Relaxed structures from a DFT study of Sn on Ge's site at the 90° Shockley partial in Ge (Fd-3m)

They can include metastable forms and reference structures, such as a clean host or a free molecule. Learned potentials proposed many of the starting structures, and made any amorphous part.

The defect in the dipole's cell (Ge575Sn, charge -2), relaxed in r2SCAN:
576
Lattice="19.6782 -19.7375 0.0104 21.9969 19.7375 -0.0297 0 0 16.0607" pbc="T T T"
Ge 20.513 -16.855 0.017
Ge 22.792 -16.017 0.014
Ge 15.736 -13.564 0.019
Ge 22.697 -13.559 0.013
Ge 18.054 -12.734 0.021
Ge 24.975 -12.692 0.009
Ge 11.001 -10.272 0.004
Ge 18.023 -10.266 0.015
Ge 24.948 -10.25 0.007
Ge 20.345 -9.448 0.013
Ge 20.374 -6.986 0.012
Ge 27.268 -6.994 -0.001
Ge 15.728 -6.152 0.005
Ge 22.697 -6.163 0.009
Ge 29.575 -6.192 0.021
Ge 8.612 -6.137 0.003
Ge 15.83 -3.684 0.004
Ge 22.803 -3.701 0.009
Ge 29.61 -3.746 0.031
Ge 3.827 -2.876 0.012
Ge 18.203 -2.876 0.005
Ge 25.133 -2.878 0.001
Ge 18.523 -0.425 0.007
Ge 1.131 0.415 0.03
Ge 20.856 0.42 -0.012
Ge 21.154 2.871 -0.006
Ge 14.361 3.018 0.011
Ge 30.588 3.582 0.029
Ge 23.498 3.702 -0.005
Ge 37.863 3.707 -0.016
Ge 16.663 3.764 -0.002
Ge 30.649 6.089 0.015
Ge 16.724 6.199 0.001
Ge 23.613 6.163 -0.008
Ge 19.029 7.004 -0.007
Ge 25.954 6.975 -0.004
Ge 32.99 6.97 -0.021
Ge 25.985 9.445 -0.01
Ge 12.161 9.456 -0.015
Ge 19.049 9.452 -0.004
Ge 14.46 10.253 0.021
Ge 21.353 10.279 -0.013
Ge 28.316 10.265 0.003
Ge 21.317 12.736 -0.016
Ge 28.29 12.743 -0.015
Ge 16.721 13.507 -0.017
Ge 23.62 13.564 -0.019
Ge 23.522 16.024 -0.019
Ge 18.9 16.824 -0.018
Ge 3.496 -0.413 0.077
Ge 7.95 0.454 0.064
Ge 14.434 12.685 0.058
Ge 31.922 -2.983 0.161
Ge 13.927 0.641 0.268
Ge 32.485 -0.639 0.693
Ge 11.605 0.649 1.296
Ge 34.803 -0.617 1.73
Ge 11.045 3.001 1.834
Ge 12.195 -6.077 1.946
Ge 12.234 -3.575 1.867
Ge 24.337 0.407 1.94
Ge 8.719 7.069 1.935
Ge 17.054 -16.861 2.027
Ge 19.345 -16.017 2.027
Ge 19.235 -13.559 2.024
Ge 26.127 -13.525 2
Ge 14.518 -12.763 2.027
Ge 21.537 -12.732 2.02
Ge 14.515 -10.276 2.014
Ge 21.502 -10.276 2.016
Ge 28.379 -10.248 1.983
Ge 30.692 -9.494 2.002
Ge 9.837 -9.428 2.026
Ge 16.849 -9.447 2.025
Ge 23.804 -9.441 2.017
Ge 30.684 -7.075 2.011
Ge 16.879 -6.971 2.024
Ge 23.829 -6.991 2.016
Ge 9.842 -6.922 2.007
Ge 19.222 -6.162 2.022
Ge 26.138 -6.175 2.008
Ge 5.031 -3.686 2.025
Ge 19.327 -3.697 2.023
Ge 26.226 -3.725 2.01
Ge 35.221 -3.012 2.012
Ge 21.675 -2.872 2.014
Ge 28.534 -2.927 2.048
Ge 7.351 -2.824 2.037
Ge 14.675 -2.811 1.992
Ge 28.78 -0.472 1.966
Ge 21.967 -0.418 1.989
Ge 17.494 0.426 2.037
Ge 39.369 0.412 1.99
Ge 4.271 2.888 2.013
Ge 17.724 2.882 2.009
Ge 24.655 2.86 1.989
Sn 34.149 3.511 2.004
Ge 27.047 3.644 1.989
Ge 20.044 3.706 2.006
Ge 6.515 3.771 1.978
Ge 13.274 3.897 1.992
Ge 27.129 6.126 1.993
Ge 20.151 6.162 2
Ge 34.158 6.171 1.996
Ge 13.301 6.302 2.007
Ge 29.489 6.925 2.039
Ge 15.611 7.033 2.01
Ge 22.47 6.994 2
Ge 29.508 9.43 2.008
Ge 15.613 9.46 2.023
Ge 22.503 9.456 1.998
Ge 17.905 10.279 2.004
Ge 24.823 10.28 1.996
Ge 17.867 12.721 2.003
Ge 24.797 12.747 1.992
Ge 20.155 13.551 1.996
Ge 27.116 13.583 1.995
Ge 20.054 15.999 1.99
Ge 22.33 16.846 1.988
Ge 22.019 19.308 2
Ge 32.972 -6.28 2.104
Ge 15.183 -0.384 2.079
Ge 4.672 0.438 2.082
Ge 31.578 2.719 2.121
Ge 32.958 -3.857 2.167
Ge 7.085 -0.352 2.188
Ge 31.061 0.317 2.422
Ge 11.751 -0.357 3.599
Ge 11.127 -2.76 3.906
Ge 38.191 -0.453 3.945
Ge 35.786 0.327 3.856
Ge 27.653 0.378 3.948
Ge 9.891 3.855 3.857
Ge 9.875 6.277 3.919
Ge 20.52 -16.85 4.034
Ge 22.798 -16.009 4.032
Ge 15.728 -13.582 4.029
Ge 22.692 -13.559 4.026
Ge 18.048 -12.748 4.03
Ge 24.979 -12.727 4.019
Ge 11.001 -10.28 4.039
Ge 18.022 -10.281 4.026
Ge 24.939 -10.284 4.019
Ge 20.343 -9.459 4.025
Ge 27.232 -9.466 4
Ge 13.336 -9.422 4.016
Ge 20.374 -6.997 4.023
Ge 27.233 -7.04 4.013
Ge 13.351 -6.919 3.985
Ge 29.543 -6.309 4.016
Ge 22.693 -6.166 4.023
Ge 8.677 -6.052 4.026
Ge 15.712 -6.125 4.031
Ge 29.569 -3.905 4.032
Ge 36.334 -3.774 4.044
Ge 22.796 -3.71 4.017
Ge 15.789 -3.645 4.034
Ge 8.669 -3.533 4.013
Ge 3.798 -2.883 4.024
Ge 18.183 -2.862 4.034
Ge 25.117 -2.888 4.014
Ge 3.477 -0.42 4.03
Ge 25.343 -0.432 3.988
Ge 1.15 0.425 4.01
Ge 20.874 0.415 4.034
Ge 28.139 2.81 4.045
Ge 14.302 2.91 3.974
Ge 21.167 2.869 4.009
Ge 7.627 3.017 4.012
Ge 16.611 3.715 4.012
Ge 23.513 3.697 4.001
Ge 37.847 3.685 4.015
Ge 16.704 6.166 4.014
Ge 23.624 6.163 4.001
Ge 19.013 6.985 4.007
Ge 25.968 6.978 3.999
Ge 32.991 6.959 4.03
Ge 12.162 7.071 4.012
Ge 19.04 9.435 4.005
Ge 12.154 9.49 4.021
Ge 26.003 9.457 3.997
Ge 14.467 10.243 4.04
Ge 21.343 10.27 4.007
Ge 28.339 10.295 4.01
Ge 21.309 12.726 4.003
Ge 28.337 12.79 3.995
Ge 16.719 13.521 4.022
Ge 23.61 13.554 3.999
Ge 23.503 16.012 3.995
Ge 18.905 16.836 4
Ge 18.503 -0.41 4.084
Ge 14.04 0.452 4.056
Ge 35.56 2.785 4.086
Ge 30.645 6.081 4.076
Ge 14.45 12.664 4.077
Ge 31.799 -3.009 4.191
Ge 30.569 3.575 4.175
Ge 8.054 0.628 4.293
Ge 31.231 -0.659 4.733
Ge 10.365 0.64 5.331
Ge 28.91 -0.648 5.757
Ge 39.359 0.41 5.949
Ge 10.928 2.98 5.862
Ge 19.343 -16.026 6.049
Ge 19.227 -13.565 6.041
Ge 26.124 -13.51 6.04
Ge 14.555 -12.741 6.039
Ge 21.531 -12.739 6.037
Ge 14.527 -10.263 6.019
Ge 21.494 -10.283 6.035
Ge 28.385 -10.259 6.002
Ge 23.796 -9.456 6.027
Ge 30.684 -9.463 6.038
Ge 9.832 -9.427 6.044
Ge 16.859 -9.445 6.032
Ge 16.888 -6.975 6.027
Ge 23.815 -7.009 6.03
Ge 30.677 -7.044 6.049
Ge 9.841 -6.925 6.032
Ge 19.23 -6.166 6.031
Ge 26.12 -6.205 6.022
Ge 12.191 -6.083 6.009
Ge 26.179 -3.77 6.026
Ge 5.016 -3.707 6.018
Ge 19.34 -3.705 6.028
Ge 12.219 -3.583 5.977
Ge 28.482 -3.026 6.013
Ge 21.686 -2.875 6.029
Ge 35.17 -2.936 6.036
Ge 7.316 -2.82 6.011
Ge 34.893 -0.474 5.966
Ge 21.984 -0.424 6.035
Ge 24.315 0.421 6.018
Ge 4.276 2.899 6.027
Ge 17.707 2.873 6.022
Ge 24.628 2.873 6.023
Ge 13.237 3.743 5.991
Ge 20.038 3.697 6.014
Ge 26.994 3.685 6.029
Ge 6.524 3.793 6.039
Ge 34.233 6.142 6.018
Ge 13.271 6.187 6.002
Ge 20.146 6.158 6.013
Ge 27.113 6.154 6.019
Ge 8.733 7.047 5.955
Ge 15.577 6.989 6.024
Ge 22.47 6.983 6.011
Ge 15.596 9.428 6.042
Ge 22.502 9.445 6.01
Ge 29.499 9.453 6.025
Ge 17.897 10.246 6.015
Ge 24.823 10.266 6.007
Ge 17.871 12.688 6.013
Ge 24.792 12.733 6.002
Ge 20.15 13.552 6.011
Ge 27.108 13.565 6.002
Ge 20.059 16.009 6.011
Ge 22.339 16.851 6.005
Ge 22.043 19.318 5.983
Ge 17.048 -16.862 6.05
Ge 32.977 -6.272 6.091
Ge 32.951 -3.852 6.15
Ge 14.63 -2.813 6.067
Ge 6.806 -0.383 6.121
Ge 4.503 0.433 6.063
Ge 17.322 0.43 6.093
Ge 31.997 2.794 6.14
Ge 34.326 3.661 6.063
Ge 29.468 6.963 6.053
Ge 14.896 -0.345 6.195
Ge 32.618 0.382 6.443
Ge 10.226 -0.387 7.607
Ge 10.849 -2.797 7.911
Ge 27.945 0.343 7.86
Ge 36.038 0.379 7.932
Ge 9.894 3.842 7.904
Ge 22.798 -16.016 8.047
Ge 22.698 -13.558 8.043
Ge 24.976 -12.692 8.04
Ge 11.008 -10.293 8.046
Ge 18.022 -10.268 8.046
Ge 24.948 -10.25 8.037
Ge 13.344 -9.45 8.03
Ge 20.343 -9.449 8.044
Ge 27.249 -9.433 8.011
Ge 13.374 -6.962 8.001
Ge 20.373 -6.986 8.043
Ge 27.267 -6.994 8.029
Ge 15.728 -6.155 8.036
Ge 22.697 -6.163 8.04
Ge 8.611 -6.135 8.037
Ge 36.324 -3.803 8.016
Ge 8.525 -3.659 8.022
Ge 15.83 -3.685 8.034
Ge 22.804 -3.701 8.04
Ge 3.827 -2.876 8.043
Ge 18.202 -2.877 8.036
Ge 25.135 -2.877 8.032
Ge 18.523 -0.425 8.038
Ge 25.519 -0.434 7.961
Ge 38.343 -0.436 7.989
Ge 20.855 0.419 8.02
Ge 28.212 2.812 7.985
Ge 7.677 2.92 8.02
Ge 21.151 2.871 8.027
Ge 14.36 3.018 8.041
Ge 23.495 3.702 8.03
Ge 37.834 3.704 8.036
Ge 16.662 3.764 8.028
Ge 30.653 6.085 8.044
Ge 16.723 6.2 8.031
Ge 23.613 6.163 8.023
Ge 9.867 6.263 7.962
Ge 33 6.937 8.024
Ge 12.166 7.036 8.005
Ge 19.029 7.004 8.023
Ge 25.954 6.976 8.028
Ge 25.985 9.445 8.021
Ge 12.16 9.456 8.015
Ge 19.049 9.452 8.026
Ge 21.352 10.28 8.018
Ge 28.316 10.264 8.035
Ge 21.317 12.736 8.017
Ge 28.29 12.743 8.016
Ge 16.722 13.501 8.014
Ge 23.62 13.564 8.012
Ge 23.522 16.025 8.012
Ge 18.893 16.834 8.014
Ge 20.521 -16.854 8.054
Ge 15.738 -13.567 8.052
Ge 18.054 -12.736 8.051
Ge 29.574 -6.193 8.052
Ge 29.607 -3.748 8.062
Ge 3.498 -0.413 8.108
Ge 1.133 0.415 8.062
Ge 7.951 0.454 8.094
Ge 35.53 2.819 8.059
Ge 30.626 3.582 8.075
Ge 14.46 10.252 8.052
Ge 14.434 12.684 8.088
Ge 31.918 -2.987 8.191
Ge 13.926 0.641 8.299
Ge 32.48 -0.645 8.721
Ge 11.605 0.65 9.326
Ge 34.792 -0.634 9.759
Ge 12.234 -3.576 9.897
Ge 11.044 3.001 9.864
Ge 26.128 -13.524 10.031
Ge 21.539 -12.731 10.05
Ge 14.504 -10.295 10.044
Ge 21.503 -10.274 10.047
Ge 28.379 -10.248 10.013
Ge 30.692 -9.495 10.032
Ge 23.806 -9.439 10.047
Ge 30.683 -7.077 10.042
Ge 23.831 -6.989 10.047
Ge 9.843 -6.925 10.037
Ge 26.141 -6.171 10.039
Ge 12.195 -6.079 9.976
Ge 26.233 -3.719 10.041
Ge 35.219 -3.024 10.041
Ge 21.674 -2.873 10.045
Ge 14.675 -2.812 10.022
Ge 28.805 -0.455 9.998
Ge 21.968 -0.419 10.02
Ge 24.339 0.407 9.97
Ge 39.37 0.417 10.022
Ge 4.278 2.889 10.044
Ge 17.721 2.882 10.04
Ge 24.659 2.859 10.02
Ge 34.175 3.534 10.039
Ge 27.055 3.644 10.019
Ge 20.04 3.706 10.036
Ge 6.52 3.772 10.009
Ge 13.273 3.897 10.022
Ge 27.132 6.126 10.023
Ge 34.165 6.056 10.027
Ge 20.15 6.162 10.031
Ge 13.301 6.302 10.037
Ge 15.611 7.033 10.04
Ge 22.469 6.994 10.03
Ge 8.719 7.069 9.966
Ge 29.509 9.427 10.038
Ge 22.502 9.456 10.028
Ge 17.906 10.276 10.034
Ge 24.822 10.281 10.026
Ge 17.868 12.718 10.034
Ge 24.797 12.747 10.023
Ge 20.153 13.554 10.026
Ge 27.116 13.583 10.025
Ge 20.051 16.005 10.02
Ge 22.329 16.847 10.019
Ge 22.019 19.309 10.031
Ge 17.056 -16.856 10.059
Ge 19.349 -16.015 10.058
Ge 19.237 -13.557 10.054
Ge 14.507 -12.791 10.058
Ge 16.841 -9.459 10.056
Ge 9.839 -9.434 10.056
Ge 16.874 -6.979 10.054
Ge 32.97 -6.283 10.135
Ge 19.219 -6.167 10.053
Ge 5.032 -3.686 10.056
Ge 19.326 -3.7 10.053
Ge 28.544 -2.914 10.08
Ge 7.35 -2.822 10.067
Ge 15.182 -0.384 10.109
Ge 4.675 0.438 10.112
Ge 17.493 0.426 10.067
Ge 31.717 2.759 10.147
Ge 29.493 6.922 10.069
Ge 15.613 9.46 10.054
Ge 32.954 -3.861 10.197
Ge 7.086 -0.351 10.219
Ge 31.095 0.354 10.455
Ge 11.749 -0.357 11.629
Ge 11.127 -2.761 11.935
Ge 35.759 0.348 11.861
Ge 9.892 3.855 11.888
Ge 9.875 6.277 11.95
Ge 24.98 -12.726 12.05
Ge 24.941 -10.283 12.049
Ge 27.233 -9.465 12.03
Ge 13.335 -9.427 12.045
Ge 27.234 -7.039 12.043
Ge 13.351 -6.923 12.014
Ge 29.544 -6.308 12.046
Ge 22.799 -3.709 12.047
Ge 8.668 -3.531 12.042
Ge 25.12 -2.886 12.044
Ge 25.349 -0.43 12.016
Ge 38.175 -0.441 11.97
Ge 1.154 0.425 12.038
Ge 27.66 0.381 11.974
Ge 35.495 2.823 11.999
Ge 14.3 2.91 12.004
Ge 21.165 2.87 12.037
Ge 7.628 3.017 12.043
Ge 16.609 3.714 12.043
Ge 23.511 3.697 12.028
Ge 37.819 3.683 12.027
Ge 16.703 6.166 12.045
Ge 23.624 6.163 12.03
Ge 33 6.927 12.046
Ge 19.013 6.985 12.038
Ge 25.968 6.978 12.028
Ge 12.162 7.071 12.042
Ge 19.04 9.435 12.037
Ge 26.003 9.458 12.027
Ge 21.342 10.27 12.036
Ge 28.339 10.294 12.038
Ge 21.308 12.726 12.032
Ge 28.337 12.79 12.025
Ge 23.61 13.554 12.029
Ge 23.503 16.012 12.024
Ge 18.899 16.845 12.029
Ge 20.53 -16.85 12.058
Ge 22.804 -16.008 12.059
Ge 15.731 -13.585 12.057
Ge 22.694 -13.558 12.057
Ge 18.05 -12.749 12.06
Ge 11.007 -10.3 12.057
Ge 18.022 -10.282 12.057
Ge 20.343 -9.459 12.055
Ge 20.375 -6.997 12.053
Ge 22.694 -6.166 12.053
Ge 15.711 -6.128 12.06
Ge 8.677 -6.05 12.052
Ge 29.571 -3.903 12.061
Ge 36.334 -3.781 12.071
Ge 15.788 -3.647 12.064
Ge 3.798 -2.884 12.054
Ge 18.182 -2.863 12.064
Ge 3.479 -0.42 12.059
Ge 18.502 -0.411 12.114
Ge 20.873 0.415 12.063
Ge 14.039 0.451 12.086
Ge 28.167 2.809 12.062
Ge 30.649 6.078 12.108
Ge 12.154 9.489 12.052
Ge 14.467 10.242 12.07
Ge 14.449 12.663 12.107
Ge 16.72 13.516 12.051
Ge 31.8 -3.006 12.22
Ge 30.611 3.574 12.187
Ge 8.054 0.628 12.324
Ge 31.237 -0.653 12.76
Ge 10.365 0.64 13.363
Ge 28.914 -0.645 13.785
Ge 10.928 2.98 13.894
Ge 14.527 -10.262 14.049
Ge 28.385 -10.259 14.032
Ge 12.191 -6.084 14.038
Ge 5.016 -3.707 14.048
Ge 12.218 -3.583 14.007
Ge 28.484 -3.023 14.043
Ge 7.317 -2.82 14.041
Ge 34.89 -0.476 13.978
Ge 24.316 0.421 14.045
Ge 39.359 0.408 13.972
Ge 24.63 2.874 14.044
Ge 13.237 3.742 14.022
Ge 20.038 3.697 14.043
Ge 26.997 3.685 14.04
Ge 34.327 3.661 14.034
Ge 34.234 6.142 14.049
Ge 13.271 6.187 14.033
Ge 20.146 6.158 14.044
Ge 27.113 6.154 14.046
Ge 8.733 7.047 13.985
Ge 22.47 6.983 14.04
Ge 22.502 9.445 14.039
Ge 17.897 10.246 14.047
Ge 24.823 10.266 14.037
Ge 17.871 12.688 14.045
Ge 24.792 12.733 14.032
Ge 20.15 13.552 14.038
Ge 27.108 13.565 14.032
Ge 20.059 16.008 14.035
Ge 22.338 16.851 14.033
Ge 22.044 19.317 14.008
Ge 17.05 -16.863 14.058
Ge 19.344 -16.025 14.063
Ge 19.228 -13.565 14.071
Ge 26.124 -13.51 14.071
Ge 14.556 -12.74 14.065
Ge 21.531 -12.739 14.068
Ge 21.495 -10.283 14.065
Ge 23.797 -9.456 14.057
Ge 30.684 -9.464 14.068
Ge 9.832 -9.427 14.058
Ge 16.86 -9.445 14.062
Ge 16.888 -6.975 14.057
Ge 23.816 -7.008 14.06
Ge 30.677 -7.044 14.079
Ge 9.841 -6.926 14.054
Ge 32.976 -6.272 14.122
Ge 19.23 -6.165 14.061
Ge 26.121 -6.204 14.052
Ge 26.181 -3.768 14.056
Ge 19.341 -3.704 14.058
Ge 21.687 -2.874 14.058
Ge 35.168 -2.937 14.056
Ge 14.629 -2.813 14.097
Ge 21.984 -0.423 14.064
Ge 4.503 0.433 14.093
Ge 17.322 0.429 14.123
Ge 4.276 2.899 14.058
Ge 17.707 2.873 14.052
Ge 6.524 3.793 14.071
Ge 15.577 6.989 14.055
Ge 29.468 6.963 14.082
Ge 15.596 9.428 14.073
Ge 29.498 9.453 14.053
Ge 32.95 -3.852 14.179
Ge 6.806 -0.383 14.152
Ge 14.896 -0.345 14.225
Ge 31.999 2.796 14.175
Ge 32.62 0.383 14.475
Ge 10.226 -0.387 15.639
Ge 10.849 -2.797 15.941
Ge 27.938 0.341 15.887
Ge 36.058 0.348 15.936
Ge 9.893 3.842 15.935
Ge 27.25 -9.433 16.041
Ge 13.375 -6.959 16.031
Ge 36.323 -3.796 16.044
Ge 38.358 -0.451 16.013
Ge 25.515 -0.434 15.99
Ge 28.187 2.812 16.004
Ge 35.596 2.78 15.973
Ge 9.867 6.263 15.993
Ge 12.166 7.036 16.035
Ge 13.345 -9.446 16.059
Ge 8.525 -3.661 16.051
Ge 7.676 2.92 16.052
